Relaxed structures from a DFT study of MoF6 adsorbed on bare RuAl(110)

They can include metastable forms and reference structures, such as a clean host or a free molecule. Learned potentials proposed many of the starting structures, and made any amorphous part.

A slab (Al32F6MoRu32), relaxed in r2SCAN+rVV10 with the first 32 atoms held:
71
Lattice="11.9071 0 0 -5.9535 8.4196 0 0 0 27" pbc="T T F"
Al 1.488 0 5
Al 4.465 0 5
Al 7.442 0 5
Al 10.419 0 5
Ru 0 2.105 5
Ru 2.977 2.105 5
Ru 5.954 2.105 5
Ru 8.93 2.105 5
Al -1.488 4.21 5
Al 1.488 4.21 5
Al 4.465 4.21 5
Al 7.442 4.21 5
Ru -2.977 6.315 5
Ru 0 6.315 5
Ru 2.977 6.315 5
Ru 5.954 6.315 5
Ru 0 0 7.105
Ru 2.977 0 7.105
Ru 5.954 0 7.105
Ru 8.93 0 7.105
Al -1.488 2.105 7.105
Al 1.488 2.105 7.105
Al 4.465 2.105 7.105
Al 7.442 2.105 7.105
Ru -2.977 4.21 7.105
Ru 0 4.21 7.105
Ru 2.977 4.21 7.105
Ru 5.954 4.21 7.105
Al -4.465 6.315 7.105
Al -1.488 6.315 7.105
Al 1.488 6.315 7.105
Al 4.465 6.315 7.105
Al 1.374 4.21 9.08
Al 4.588 4.21 9.105
Al 1.489 0.002 9.168
Al 7.442 0.003 9.168
Al 10.425 0.002 9.175
Ru 0.001 2.094 9.211
Ru 5.954 2.097 9.203
Ru 8.931 2.101 9.186
Al -1.505 4.211 9.195
Al 7.451 4.21 9.204
Ru -2.977 6.319 9.185
Ru 0.003 6.327 9.207
Ru 5.955 6.322 9.206
Al -1.483 8.414 9.174
Ru 2.982 2.112 9.338
Ru 2.977 6.308 9.338
Ru 2.991 4.21 10.968
Ru 0.012 4.205 11.232
Ru 0.025 0.041 11.257
Ru 8.914 0.087 11.25
Al -1.488 2.139 11.296
Al 7.424 2.142 11.279
Ru 5.929 4.216 11.319
Ru 8.929 4.21 11.288
Al -1.483 6.274 11.289
Al 7.429 6.287 11.282
Ru -2.976 8.335 11.251
Ru 0.023 8.381 11.261
Al 4.526 1.997 11.423
Al 4.518 6.434 11.427
Al 1.481 2.084 11.485
Al 1.47 6.331 11.478
F 1.743 2.811 13.129
F 1.726 5.601 13.12
F 4.132 2.222 13.217
Mo 3.498 4.209 13.206
F 4.115 6.201 13.218
F 5.407 4.215 13.509
F 2.782 4.218 14.946

A slab (Al32F6MoRu32), relaxed in r2SCAN+rVV10 with the first 32 atoms held:
71
Lattice="11.9071 0 0 -5.9535 8.4196 0 0 0 27" pbc="T T F"
Al 1.488 0 5
Al 4.465 0 5
Al 7.442 0 5
Al 10.419 0 5
Ru 0 2.105 5
Ru 2.977 2.105 5
Ru 5.954 2.105 5
Ru 8.93 2.105 5
Al -1.488 4.21 5
Al 1.488 4.21 5
Al 4.465 4.21 5
Al 7.442 4.21 5
Ru -2.977 6.315 5
Ru 0 6.315 5
Ru 2.977 6.315 5
Ru 5.954 6.315 5
Ru 0 0 7.105
Ru 2.977 0 7.105
Ru 5.954 0 7.105
Ru 8.93 0 7.105
Al -1.488 2.105 7.105
Al 1.488 2.105 7.105
Al 4.465 2.105 7.105
Al 7.442 2.105 7.105
Ru -2.977 4.21 7.105
Ru 0 4.21 7.105
Ru 2.977 4.21 7.105
Ru 5.954 4.21 7.105
Al -4.465 6.315 7.105
Al -1.488 6.315 7.105
Al 1.488 6.315 7.105
Al 4.465 6.315 7.105
Al 1.405 4.203 9.093
Al 4.549 4.222 9.122
Al 1.486 0.02 9.153
Al 7.429 0.008 9.173
Ru -0.013 2.104 9.162
Ru 5.942 2.103 9.211
Ru 8.935 2.09 9.183
Al -1.499 4.219 9.173
Al 7.455 4.19 9.202
Ru -2.989 6.319 9.214
Ru 0.011 6.327 9.215
Ru 5.977 6.316 9.231
Al -1.492 8.411 9.19
Al 4.495 8.416 9.189
Ru 3.016 2.117 9.276
Ru 2.953 6.306 9.347
Ru 2.978 4.249 11.119
Ru 8.92 0.1 11.236
Al 1.441 2.196 11.227
Ru -0.014 4.242 11.237
Ru -3.06 8.413 11.242
Ru 0.107 0.092 11.274
Al -1.407 2.084 11.287
Al 7.415 2.113 11.284
Ru -2.911 4.122 11.279
Ru 5.91 4.14 11.312
Al 7.452 6.088 11.324
Al -1.504 6.314 11.283
Al 4.553 6.471 11.325
Ru 0.009 8.394 11.268
Al 4.431 1.972 11.484
Al 1.463 6.346 11.579
F -4.501 7.146 12.736
F 3.953 2.338 13.202
F 4.366 6.361 13.156
Mo 3.515 4.487 13.267
F 1.962 6.045 13.311
F 5.427 4.234 13.515
F 2.187 3.768 14.325

A slab (Al32F6MoRu32), relaxed in rev-vdW-DF2 with the first 32 atoms held:
71
Lattice="11.9714 0 0 -5.9857 8.465 0 0 0 27.1458" pbc="T T F"
Al 1.496 0 5.027
Al 4.489 0 5.027
Al 7.482 0 5.027
Al 10.475 0 5.027
Ru 0 2.116 5.027
Ru 2.993 2.116 5.027
Ru 5.986 2.116 5.027
Ru 8.978 2.116 5.027
Al -1.496 4.233 5.027
Al 1.496 4.233 5.027
Al 4.489 4.233 5.027
Al 7.482 4.233 5.027
Ru -2.993 6.349 5.027
Ru 0 6.349 5.027
Ru 2.993 6.349 5.027
Ru 5.986 6.349 5.027
Ru 0 0 7.143
Ru 2.993 0 7.143
Ru 5.986 0 7.143
Ru 8.978 0 7.143
Al -1.496 2.116 7.143
Al 1.496 2.116 7.143
Al 4.489 2.116 7.143
Al 7.482 2.116 7.143
Ru -2.993 4.233 7.143
Ru 0 4.233 7.143
Ru 2.993 4.233 7.143
Ru 5.986 4.233 7.143
Al -4.489 6.349 7.143
Al -1.496 6.349 7.143
Al 1.496 6.349 7.143
Al 4.489 6.349 7.143
Al 1.398 4.232 9.129
Al 1.498 0.002 9.2
Al 7.482 0.001 9.2
Ru 8.979 2.115 9.234
Al -1.518 4.233 9.227
Al 4.604 4.232 9.154
Ru -2.992 6.35 9.233
Al -1.49 8.462 9.217
Al 4.495 8.464 9.217
Ru -0.001 2.108 9.263
Ru 5.987 2.11 9.253
Al 7.486 4.233 9.251
Ru 0.002 6.358 9.26
Ru 5.988 6.354 9.255
Ru 2.998 2.124 9.398
Ru 2.991 6.341 9.399
Ru 3.019 4.233 11.04
Ru 0.045 0.053 11.291
Ru 8.947 0.074 11.284
Ru -2.985 4.233 11.329
Ru -0.01 4.226 11.255
Ru -3.011 8.391 11.285
Ru 0.045 8.414 11.294
Al -1.503 2.13 11.389
Al 7.464 2.157 11.362
Ru 5.956 4.238 11.369
Al -1.496 6.328 11.382
Al 7.468 6.315 11.364
Al 4.559 1.988 11.508
Al 4.551 6.485 11.512
Al 1.493 2.126 11.599
Al 1.482 6.333 11.597
F 4.199 2.233 13.322
F 1.794 2.824 13.257
Mo 3.575 4.232 13.303
F 1.781 5.633 13.254
F 4.183 6.235 13.324
F 5.499 4.238 13.598
F 2.903 4.232 15.073

A slab (Al32F6MoRu32), relaxed in vdW-DF2 with the first 32 atoms held:
71
Lattice="12.2309 0 0 -6.1155 8.6486 0 0 0 27.7344" pbc="T T F"
Al 1.528 0 5.136
Al 4.586 0 5.136
Al 7.644 0 5.136
Al 10.702 0 5.136
Ru 0 2.162 5.136
Ru 3.058 2.162 5.136
Ru 6.116 2.162 5.136
Ru 9.173 2.162 5.136
Al -1.529 4.324 5.136
Al 1.529 4.324 5.136
Al 4.586 4.324 5.136
Al 7.644 4.324 5.136
Ru -3.058 6.487 5.136
Ru 0 6.487 5.136
Ru 3.058 6.487 5.136
Ru 6.116 6.487 5.136
Ru 0 0 7.298
Ru 3.058 0 7.298
Ru 6.116 0 7.298
Ru 9.173 0 7.298
Al -1.528 2.162 7.298
Al 1.529 2.162 7.298
Al 4.586 2.162 7.298
Al 7.644 2.162 7.298
Ru -3.058 4.324 7.298
Ru 0 4.324 7.298
Ru 3.058 4.324 7.298
Ru 6.116 4.324 7.298
Al -4.586 6.487 7.298
Al -1.528 6.487 7.298
Al 1.529 6.487 7.298
Al 4.586 6.487 7.298
Al 7.655 0.018 9.367
Al 10.698 0 9.444
Ru 9.18 2.168 9.421
Al -1.538 4.324 9.369
Al 1.454 4.325 9.362
Al 4.652 4.324 9.358
Al 7.654 4.323 9.416
Ru -3.052 6.479 9.419
Al -4.569 8.632 9.363
Ru 0.012 2.141 9.461
Ru 6.096 2.165 9.473
Ru 0.013 6.508 9.465
Ru 6.099 6.48 9.473
Al -1.532 8.646 9.451
Ru 3.051 2.159 9.623
Ru 3.051 6.492 9.621
Ru 6.26 0.029 11.512
Ru 9.06 0.111 11.543
Ru -2.953 4.314 11.543
Ru -0.162 4.322 11.522
Ru 3.17 4.325 11.459
Ru -5.977 8.607 11.493
Al 10.701 2.045 11.599
Al 7.661 2.281 11.571
Ru 6.115 4.335 11.608
Al 7.684 6.368 11.578
Al -1.554 6.598 11.591
Ru -3.174 8.547 11.551
Al 4.649 1.919 11.817
Al 1.457 2.409 11.768
Al 1.464 6.234 11.76
Al 4.632 6.733 11.831
F 1.663 1.429 13.21
F 1.57 7.198 13.221
Mo 4.184 4.323 13.57
F 4.418 2.217 13.656
F 4.382 6.435 13.667
F 6.173 4.335 13.91
F 2.744 4.308 14.82

A slab (Al32F6MoRu32), relaxed in rev-vdW-DF2 with the first 32 atoms held:
71
Lattice="11.9714 0 0 -5.9857 8.465 0 0 0 27.1458" pbc="T T F"
Al 1.496 0 5.027
Al 4.489 0 5.027
Al 7.482 0 5.027
Al 10.475 0 5.027
Ru 0 2.116 5.027
Ru 2.993 2.116 5.027
Ru 5.986 2.116 5.027
Ru 8.978 2.116 5.027
Al -1.496 4.233 5.027
Al 1.496 4.233 5.027
Al 4.489 4.233 5.027
Al 7.482 4.233 5.027
Ru -2.993 6.349 5.027
Ru 0 6.349 5.027
Ru 2.993 6.349 5.027
Ru 5.986 6.349 5.027
Ru 0 0 7.143
Ru 2.993 0 7.143
Ru 5.986 0 7.143
Ru 8.978 0 7.143
Al -1.496 2.116 7.143
Al 1.496 2.116 7.143
Al 4.489 2.116 7.143
Al 7.482 2.116 7.143
Ru -2.993 4.233 7.143
Ru 0 4.233 7.143
Ru 2.993 4.233 7.143
Ru 5.986 4.233 7.143
Al -4.489 6.349 7.143
Al -1.496 6.349 7.143
Al 1.496 6.349 7.143
Al 4.489 6.349 7.143
Al 1.426 4.223 9.147
Al 1.486 0.017 9.176
Al 7.469 0.004 9.204
Ru -0.015 2.114 9.221
Ru 8.983 2.102 9.234
Al -1.509 4.24 9.204
Al 4.562 4.245 9.172
Al 7.492 4.216 9.249
Al -1.489 8.455 9.227
Al 4.519 8.457 9.233
Ru 3.032 2.124 9.333
Ru 5.975 2.116 9.262
Ru 6.012 6.348 9.287
Ru -3.006 6.354 9.266
Ru 0.008 6.354 9.266
Ru 2.968 6.339 9.395
Ru 2.907 0.011 11.245
Ru 3.002 4.268 11.193
Ru 0.13 0.093 11.308
Ru 8.948 0.093 11.27
Al 1.448 2.23 11.326
Ru -2.913 4.167 11.313
Ru 5.937 4.166 11.349
Ru -0.036 4.278 11.273
Ru 0.031 8.442 11.304
Al -1.427 2.085 11.385
Al 7.462 2.145 11.373
Al 7.493 6.14 11.445
Al -1.518 6.379 11.375
Al 4.57 6.519 11.405
Al 4.47 1.98 11.595
Al 1.472 6.36 11.672
F -4.655 7.131 12.898
F 3.987 2.35 13.324
F 4.388 6.396 13.257
Mo 3.557 4.51 13.368
F 1.967 6.064 13.416
F 5.48 4.256 13.594
F 2.231 3.791 14.447

A slab (Al32F6MoRu32), relaxed in vdW-DF2 with the first 32 atoms held:
71
Lattice="12.2309 0 0 -6.1155 8.6486 0 0 0 27.7344" pbc="T T F"
Al 1.528 0 5.136
Al 4.586 0 5.136
Al 7.644 0 5.136
Al 10.702 0 5.136
Ru 0 2.162 5.136
Ru 3.058 2.162 5.136
Ru 6.116 2.162 5.136
Ru 9.173 2.162 5.136
Al -1.529 4.324 5.136
Al 1.529 4.324 5.136
Al 4.586 4.324 5.136
Al 7.644 4.324 5.136
Ru -3.058 6.487 5.136
Ru 0 6.487 5.136
Ru 3.058 6.487 5.136
Ru 6.116 6.487 5.136
Ru 0 0 7.298
Ru 3.058 0 7.298
Ru 6.116 0 7.298
Ru 9.173 0 7.298
Al -1.528 2.162 7.298
Al 1.529 2.162 7.298
Al 4.586 2.162 7.298
Al 7.644 2.162 7.298
Ru -3.058 4.324 7.298
Ru 0 4.324 7.298
Ru 3.058 4.324 7.298
Ru 6.116 4.324 7.298
Al -4.586 6.487 7.298
Al -1.528 6.487 7.298
Al 1.529 6.487 7.298
Al 4.586 6.487 7.298
Al 1.465 4.314 9.341
Al 1.517 0.017 9.367
Al 7.629 0.001 9.405
Ru 9.179 2.145 9.423
Ru -0.012 2.165 9.407
Al -1.543 4.332 9.401
Al 4.652 4.338 9.364
Al 7.659 4.301 9.441
Ru 0.006 6.49 9.449
Al -1.522 8.636 9.425
Al 4.62 8.641 9.425
Ru 3.107 2.173 9.547
Ru 6.108 2.16 9.452
Ru -3.076 6.491 9.472
Ru 6.139 6.484 9.502
Ru 3.029 6.469 9.632
Ru 2.954 0.012 11.487
Ru 0.131 0.124 11.548
Ru 9.154 0.129 11.512
Ru -0.025 4.387 11.513
Ru 3.069 4.363 11.485
Al -1.434 2.143 11.634
Al 7.612 2.182 11.624
Al 1.471 2.294 11.554
Ru -2.97 4.223 11.559
Ru 6.063 4.218 11.561
Al -1.55 6.514 11.603
Ru 0.021 8.625 11.556
Al 7.651 6.201 11.698
Al 4.681 6.704 11.654
Al 4.549 1.977 11.907
Al 1.485 6.537 11.959
F -4.58 7.174 13.164
F 4.473 6.561 13.494
F 4.038 2.372 13.613
Mo 3.582 4.632 13.711
F 1.981 6.247 13.707
F 5.526 4.352 13.915
F 2.198 3.88 14.755
